Relaxed point defects in Ag2HgSnTe2Se2 (C2)

Each is one defect in a periodic cell, named by the atoms that it adds and removes. Nearby atoms may have rearranged, and its site needn't be the most stable one. Unless it was free, the lattice is the bulk crystal's, which may come from another functional.

One Se vacancy (Ag16Hg8Se15Sn8Te16), relaxed in r2SCAN+rVV10:
63
Lattice="0 -12.4187 0 11.1989 0 5.6853 -5.4259 18.6281 11.124" pbc="T T T"
Ag 2.712 -6.379 1.72
Ag 2.013 0.473 1.785
Se 0.721 -4.651 1.994
Sn -1.278 -6.047 2.744
Sn -0.69 0.416 2.779
Sn 5.536 -9.174 2.88
Sn 5.574 -2.928 2.854
Se 3.508 -1.492 3.388
Se 3.393 -7.986 3.648
Ag 1.245 2.496 3.581
Ag 1.594 -3.2 4.014
Te -0.311 4.611 4.696
Te -0.386 -1.444 4.891
Te 6.49 1.588 4.914
Te 6.477 -4.539 4.951
Hg 4.193 0.047 5.518
Hg 4.259 -6.179 5.567
Te 2.022 -4.644 6.332
Te 1.968 1.626 6.267
Te 8.912 -7.778 6.461
Te 9.098 -1.336 6.647
Ag -0.023 6.005 7.101
Ag 7.044 -3.142 7.306
Ag -0.028 -0.046 7.261
Ag 6.888 2.808 7.375
Se -1.989 7.732 7.519
Se 4.926 -1.569 7.636
Se -1.986 1.683 7.687
Se 4.967 4.608 7.693
Sn -3.998 6.385 8.342
Sn -4.002 12.673 8.308
Sn 2.899 -2.965 8.38
Sn 2.875 3.264 8.351
Se 0.816 4.599 9.143
Se 7.828 -4.758 9.215
Se 8.149 1.438 9.193
Se 0.836 10.781 9.156
Ag 6.019 -0.081 9.515
Ag -1.145 9.067 9.598
Ag 5.726 6.095 9.717
Ag -1.331 3.13 9.785
Te 3.851 1.562 10.345
Te -3.086 10.988 10.353
Te 3.704 7.834 10.512
Te -3.262 4.954 10.628
Hg 8.513 -2.896 11.098
Hg 8.524 3.249 11.135
Hg 1.583 12.523 11.139
Hg 1.433 6.296 11.204
Te 6.285 4.666 12.029
Te -0.896 7.76 12.019
Te 6.26 10.995 11.96
Te -0.689 13.977 11.955
Ag 4.166 2.926 12.711
Ag 4.241 9.281 12.828
Se 2.22 4.627 13.252
Se 2.145 10.842 13.264
Se 5.073 7.683 14.741
Se 5.073 13.935 14.745
Ag 3.03 12.296 15.27
Ag 3.066 18.389 15.334
Hg 5.666 9.765 16.293
Hg 5.668 15.674 16.718

Au in place of one Hg atom (Ag12AuHg5Se12Sn6Te12, charge +1), relaxed in r2SCAN+rVV10:
48
Lattice="-4.243 9.314 -5.6237 4.243 9.314 5.6237 5.4259 0 -11.124" pbc="T T T"
Se 1.889 10.898 -14.794
Ag 2.784 12.259 -12.774
Ag 2.721 6.103 -12.687
Te 0.737 7.869 -11.897
Te 3.305 4.682 -10.446
Te 3.153 10.949 -10.381
Ag 1.128 9.22 -9.526
Se 6.128 7.75 -9.101
Se -0.883 10.859 -9.109
Se 6.097 13.949 -9.044
Sn 4.124 0.177 -8.396
Sn 4.082 6.373 -8.354
Sn 4.026 12.604 -8.316
Se 2.004 7.704 -7.603
Se 1.964 13.974 -7.565
Ag -0.005 6.052 -7.136
Ag 6.999 9.209 -7.14
Ag -0.049 12.334 -7.129
Te 4.989 4.685 -6.326
Te -1.988 7.818 -6.329
Te 4.953 10.914 -6.293
Hg 2.716 3.237 -5.561
Hg 2.716 9.381 -5.563
Hg 2.714 15.7 -5.562
Te 0.443 4.688 -4.803
Te 7.422 7.816 -4.795
Te 0.48 10.914 -4.834
Ag 5.433 6.052 -3.994
Ag -1.562 9.209 -3.983
Ag 5.482 12.335 -3.997
Se 3.468 13.972 -3.562
Se 3.427 7.704 -3.52
Sn 1.35 6.373 -2.769
Sn 1.406 12.604 -2.809
Sn 1.306 0.179 -2.729
Se -0.662 13.955 -2.084
Se -0.696 7.749 -2.022
Se 6.316 10.861 -2.017
Ag 4.306 9.222 -1.599
Te 2.128 4.68 -0.681
Te 2.277 10.948 -0.745
Au 0.005 3.212 0.006
Hg 0.003 9.481 0.001
Hg 0.005 15.608 0.001
Te 4.693 7.87 0.77
Ag 2.708 6.104 1.554
Ag 2.657 12.256 1.648
Se 3.545 10.9 3.674

Au in place of one Hg atom (Ag12AuHg5Se12Sn6Te12, charge +3), relaxed in r2SCAN+rVV10:
48
Lattice="-4.243 9.314 -5.6237 4.243 9.314 5.6237 5.4259 0 -11.124" pbc="T T T"
Se 1.869 10.908 -14.761
Ag 2.696 6.135 -12.762
Ag 2.756 12.281 -12.756
Te 0.697 7.837 -11.869
Hg 5.421 9.469 -11.092
Hg 5.43 15.658 -11.099
Au 5.428 3.301 -11.01
Te 3.264 4.706 -10.495
Te 3.152 10.947 -10.389
Ag 1.133 9.218 -9.535
Se 6.138 7.739 -9.085
Se -0.843 10.888 -9.112
Se 6.119 13.926 -9.076
Sn 4.095 0.168 -8.376
Sn 4.078 6.352 -8.343
Sn 4.04 12.605 -8.324
Se 2.029 7.733 -7.604
Se 1.978 13.966 -7.57
Ag 0.03 6.106 -7.162
Ag 7.058 9.286 -7.203
Ag -0.043 12.348 -7.118
Te 4.991 4.712 -6.284
Te -1.978 7.832 -6.316
Te 4.965 10.905 -6.302
Hg 2.721 3.263 -5.545
Hg 2.719 9.417 -5.528
Hg 2.693 15.618 -5.503
Te 0.429 4.688 -4.829
Te 7.406 7.855 -4.834
Te 0.464 10.918 -4.817
Ag 5.437 6.107 -3.95
Ag -1.575 9.223 -3.955
Ag 5.485 12.318 -4.005
Se 3.397 7.698 -3.485
Se 3.461 13.936 -3.514
Sn 1.369 12.605 -2.77
Sn 1.341 0.197 -2.725
Sn 1.338 6.32 -2.747
Se -0.699 7.737 -2.008
Se 6.299 10.892 -1.994
Se -0.689 13.964 -2.04
Ag 4.298 9.253 -1.621
Te 2.263 10.941 -0.717
Te 2.153 4.674 -0.597
Te 4.715 7.899 0.743
Ag 2.753 6.152 1.618
Ag 2.696 12.22 1.674
Se 3.613 10.956 3.723

Au in place of one Hg atom (Ag12AuHg5Se12Sn6Te12, charge -1), loosely relaxed in r2SCAN+rVV10:
48
Lattice="-4.243 9.314 -5.6237 4.243 9.314 5.6237 5.4259 0 -11.124" pbc="T T T"
Se 1.859 10.872 -14.792
Ag 2.78 6.011 -12.727
Ag 2.751 12.194 -12.747
Te 0.748 7.799 -11.959
Hg 5.418 9.501 -11.1
Hg 5.409 15.743 -11.12
Au 5.332 3.265 -11.042
Te 3.159 4.687 -10.375
Te 3.132 10.936 -10.338
Ag 1.114 9.112 -9.58
Se -0.85 10.84 -9.176
Se 6.114 7.735 -9.106
Se 6.121 13.95 -9.128
Sn 4.035 6.396 -8.388
Sn 4.094 0.232 -8.33
Sn 4.062 12.641 -8.328
Se 2.014 7.751 -7.551
Se 1.993 13.939 -7.547
Ag 0.051 6.007 -7.173
Ag -0.049 12.285 -7.156
Ag 7.051 9.127 -7.125
Te 4.984 4.716 -6.353
Te -1.97 7.823 -6.417
Te 5.003 10.921 -6.344
Hg 2.7 15.727 -5.557
Hg 2.702 3.314 -5.542
Hg 2.716 9.518 -5.541
Te 0.413 4.729 -4.771
Te 0.425 10.943 -4.793
Te 7.367 7.839 -4.707
Ag 5.374 5.994 -3.956
Ag -1.6 9.139 -4.031
Ag 5.4 12.236 -3.962
Se 3.403 7.733 -3.553
Se 3.405 13.94 -3.564
Sn 1.304 0.23 -2.781
Sn 1.339 12.643 -2.772
Sn 1.362 6.398 -2.724
Se -0.702 7.765 -2.014
Se -0.722 13.961 -2
Se 6.258 10.853 -1.932
Ag 4.298 9.116 -1.537
Te 2.272 10.931 -0.77
Te 2.123 4.624 -0.744
Te 4.65 7.799 0.842
Ag 2.636 5.971 1.553
Ag 2.669 12.191 1.64
Se 3.561 10.888 3.695

Au in place of one Hg atom (Ag12AuHg5Se12Sn6Te12, charge +2, atomic moments summing to 0.7 μB), relaxed in r2SCAN+rVV10:
48
Lattice="-4.243 9.314 -5.6237 4.243 9.314 5.6237 5.4259 0 -11.124" pbc="T T T"
Se 1.873 10.893 -14.79
Ag 2.786 12.25 -12.79
Ag 2.671 6.18 -12.733
Te 0.705 7.883 -11.845
Te 3.308 4.701 -10.511
Te 3.163 10.948 -10.395
Ag 1.133 9.27 -9.494
Se 6.114 7.731 -9.093
Se -0.897 10.869 -9.092
Se 6.098 13.942 -9.038
Sn 4.123 0.145 -8.402
Sn 4.082 6.327 -8.345
Sn 4.034 12.581 -8.313
Se 2.014 7.689 -7.628
Se 1.97 13.953 -7.579
Ag 6.99 9.245 -7.166
Ag -0.008 6.071 -7.142
Ag -0.093 12.375 -7.126
Te 5.005 4.667 -6.306
Te -1.989 7.807 -6.305
Te 4.95 10.906 -6.274
Hg 2.717 3.242 -5.561
Hg 2.716 9.348 -5.561
Hg 2.718 15.633 -5.562
Te 0.48 10.906 -4.851
Te 0.43 4.67 -4.82
Te 7.42 7.81 -4.822
Ag 5.44 6.072 -3.986
Ag -1.557 9.241 -3.961
Ag 5.528 12.374 -3.999
Se 3.418 7.689 -3.496
Se 3.462 13.95 -3.547
Sn 1.35 6.326 -2.777
Sn 1.397 12.58 -2.813
Sn 1.308 0.144 -2.724
Se -0.663 13.946 -2.089
Se -0.682 7.729 -2.03
Se 6.329 10.871 -2.033
Ag 4.299 9.274 -1.633
Te 2.265 10.946 -0.729
Te 2.122 4.699 -0.613
Au 0.002 3.236 0.005
Hg 0.001 9.462 0.001
Hg 0.003 15.601 0.001
Te 4.731 7.882 0.715
Ag 2.761 6.181 1.605
Ag 2.656 12.25 1.663
Se 3.562 10.895 3.667

Au in place of one Hg atom (Ag32AuHg15Se32Sn16Te32, atomic moments summing to 0.8 μB), relaxed in r2SCAN+rVV10:
128
Lattice="16.6247 0 -5.4387 5.4259 12.4187 -11.124 -5.4259 12.4187 11.124" pbc="T T T"
Se 18.652 13.967 -13.015
Ag 16.657 12.296 -12.638
Te 14.64 14.023 -11.81
Hg 12.358 12.604 -10.996
Te 17.056 10.974 -10.262
Te 10.08 14.069 -10.346
Te 17.062 17.182 -10.264
Ag 15.06 9.197 -9.469
Ag 7.99 12.378 -9.484
Ag 15.074 15.402 -9.456
Se 6.023 14.057 -9.23
Se 13.063 10.836 -9.041
Se 13.068 17.043 -9.038
Sn 11.006 9.508 -8.253
Sn 4.098 12.651 -8.337
Sn 11.002 15.706 -8.288
Sn 17.972 12.62 -8.206
Sn 17.974 18.832 -8.208
Se 8.965 10.902 -7.572
Se 15.938 7.771 -7.484
Se 15.937 13.983 -7.465
Se 8.957 17.05 -7.53
Se 15.948 20.199 -7.461
Ag 6.945 15.343 -7.184
Ag 13.999 6.032 -7.108
Ag 6.993 9.224 -7.141
Ag 13.933 12.315 -7.082
Ag 13.95 18.531 -7.08
Te 11.971 7.788 -6.276
Te 4.972 10.935 -6.306
Te 11.925 14.036 -6.256
Te 4.985 17.141 -6.319
Te 11.926 20.237 -6.23
Au 16.593 3.511 -5.453
Hg 2.709 9.495 -5.496
Hg 9.646 12.571 -5.493
Hg 2.709 15.711 -5.532
Hg 9.65 18.768 -5.477
Hg 9.686 6.402 -5.431
Hg 16.597 9.464 -5.402
Te 7.404 7.871 -4.774
Te 7.392 14.075 -4.777
Te 7.393 20.281 -4.781
Te 14.36 4.731 -4.73
Te 14.344 10.974 -4.71
Te 14.346 17.183 -4.707
Te 14.358 23.432 -4.722
Ag 5.426 6.088 -3.954
Ag 5.396 18.505 -3.955
Ag 12.385 2.986 -3.87
Ag 12.36 9.172 -3.922
Ag 5.415 12.299 -3.945
Ag 12.362 15.392 -3.894
Ag 12.411 21.647 -3.893
Se 10.364 4.611 -3.479
Se 3.414 7.733 -3.536
Se 10.366 10.83 -3.495
Se 3.403 13.947 -3.538
Se 10.361 17.041 -3.473
Se 3.405 20.162 -3.541
Se 10.364 23.249 -3.484
Sn 8.302 3.291 -2.704
Sn 1.367 6.391 -2.734
Sn 15.243 6.379 -2.679
Sn 8.31 9.509 -2.708
Sn 15.256 12.62 -2.651
Sn 8.3 15.71 -2.706
Sn 8.301 21.922 -2.716
Sn 15.26 18.835 -2.649
Se 6.278 4.665 -1.964
Se 6.281 10.875 -1.955
Se 6.281 17.097 -1.968
Se 6.282 23.294 -1.963
Se 13.225 7.766 -1.917
Se 13.232 13.986 -1.901
Se 13.229 20.2 -1.906
Ag 4.257 3.029 -1.593
Ag 4.273 9.222 -1.571
Ag 4.29 15.427 -1.582
Ag 4.257 21.655 -1.579
Ag 11.23 6.093 -1.52
Ag 11.231 12.309 -1.525
Ag 11.251 18.512 -1.511
Te 2.238 4.693 -0.719
Te 9.223 7.822 -0.684
Te 2.246 10.929 -0.743
Te 9.222 14.027 -0.678
Te 2.27 17.144 -0.747
Te 9.224 20.24 -0.698
Te 2.275 23.383 -0.736
Hg -0.006 15.709 0.043
Hg 0.002 21.941 0.047
Hg 6.948 6.383 0.113
Hg 13.9 9.481 0.136
Hg 6.947 12.584 0.13
Hg 6.951 18.808 0.138
Te 4.676 7.865 0.799
Te 11.644 10.972 0.847
Te 4.677 14.081 0.793
Te 4.685 20.303 0.785
Te 11.625 17.187 0.872
Ag 2.682 6.076 1.616
Ag 2.697 12.297 1.614
Ag 2.708 18.518 1.614
Ag 9.658 9.199 1.669
Ag 9.695 15.327 1.714
Se 0.686 7.734 2.025
Se 0.693 13.948 2.022
Se 0.695 20.16 2.017
Se 7.661 10.844 2.109
Se 7.669 17.007 2.055
Sn 5.596 9.506 2.873
Sn 12.533 12.638 2.918
Sn 5.595 15.717 2.86
Se 3.575 10.89 3.605
Se 3.575 17.097 3.604
Se 10.595 14.057 3.76
Ag 1.582 9.222 3.979
Ag 8.609 12.376 4.012
Ag 1.578 15.432 3.979
Te -0.445 10.931 4.805
Te -0.447 17.144 4.808
Te 6.53 14.035 4.881
Hg -2.726 15.721 5.624
Hg 4.255 12.617 5.696
Te 1.965 14.074 6.351
Ag -0.018 12.275 7.172
Se -2.01 13.94 7.574
